Relaxed point defects in Sc4As3Se (Cmmm)

Each is one defect in a periodic cell, named by the atoms that it adds and removes. Nearby atoms may have rearranged, and its site needn't be the most stable one. Unless it was free, the lattice is the bulk crystal's, which may come from another functional.

One Sc vacancy (As18Sc23Se6), relaxed in r2SCAN:
47
Lattice="-3.874 5.466 7.7284 -3.874 -5.466 7.7284 15.4961 0 -7.7284" pbc="T T T"
Sc 9.75 0 -3.864
Sc 13.52 0 -3.878
Sc 11.652 -2.72 -1.908
As 3.868 0 -1.929
Se 7.748 0 -1.925
As 11.619 0 -1.94
Sc 11.652 2.72 -1.908
As 9.683 -2.731 0
Sc 5.69 0 0.002
Sc 9.755 0 0
As 9.683 2.731 0
Sc 7.746 -2.765 1.937
Sc 3.845 -2.668 1.907
As 3.868 0 1.926
Se 7.754 0 1.923
Sc 3.845 2.668 1.907
Sc 7.746 2.765 1.937
Se -0.023 0 1.951
Sc 2.004 0 3.808
As 1.936 -2.731 3.867
As 5.812 -2.74 3.863
Sc 5.76 0 3.867
As 1.936 2.731 3.867
As 5.812 2.74 3.863
Sc -0.031 -2.792 5.82
Sc 3.876 -2.696 5.789
Se 0.015 0 5.785
As 3.871 0 5.802
Se 7.723 0 5.775
Sc 3.876 2.696 5.789
Sc -0.031 2.792 5.82
As -1.941 -2.713 7.727
As 1.937 -2.732 7.727
Sc -1.989 0 7.726
Sc 1.991 0 7.726
Sc 5.803 0 7.726
As -1.941 2.713 7.727
As 1.937 2.732 7.727
Sc -3.842 -2.718 9.633
Sc -3.842 2.718 9.633
As -3.886 0 9.67
Se 0.008 0 9.667
As 3.879 0 9.65
As -5.808 -2.731 11.588
Sc -5.745 0 11.646
Sc -2.008 0 11.6
As -5.808 2.731 11.588

One Se vacancy (As18Sc24Se5), relaxed in r2SCAN:
47
Lattice="-3.874 5.466 7.7284 -3.874 -5.466 7.7284 15.4961 0 -7.7284" pbc="T T T"
As 11.643 0 -5.798
Sc 9.744 0 -3.874
Sc 13.495 0 -3.847
Sc 11.623 -2.703 -1.928
As 3.864 0 -1.922
Se 7.748 0 -1.932
As 11.632 0 -1.943
Sc 11.623 2.703 -1.928
As 5.809 -2.732 0.003
As 9.696 -2.745 0.005
Sc 2.001 0 -0.018
Sc 5.752 0 0.01
Sc 9.742 0 -0.01
As 5.809 2.732 0.003
As 9.696 2.745 0.005
Sc 7.758 -2.775 1.928
Sc 3.864 -2.691 1.936
As 3.853 0 1.934
Se 7.749 0 1.932
Sc 3.864 2.691 1.936
Sc 7.758 2.775 1.928
As -1.928 -2.721 3.856
As 1.926 -2.721 3.859
As 5.813 -2.734 3.861
Sc 2.002 0 3.89
Sc 5.756 0 3.857
As -1.928 2.721 3.856
As 1.926 2.721 3.859
As 5.813 2.734 3.861
Sc -0.001 -2.763 5.793
Sc 3.874 -2.706 5.796
Se -0.002 0 5.788
As 3.874 0 5.796
Se 7.75 0 5.805
Sc 3.874 2.706 5.796
Sc -0.001 2.763 5.793
As -1.946 -2.745 7.737
Sc -1.989 0 7.727
Sc 1.992 0 7.735
Sc 5.746 0 7.703
As -1.946 2.745 7.737
Sc -3.874 -2.68 9.661
As -3.874 0 9.661
Se -0.001 0 9.661
Sc -3.874 2.68 9.661
Sc -5.76 0 11.595
Sc -1.994 0 11.603
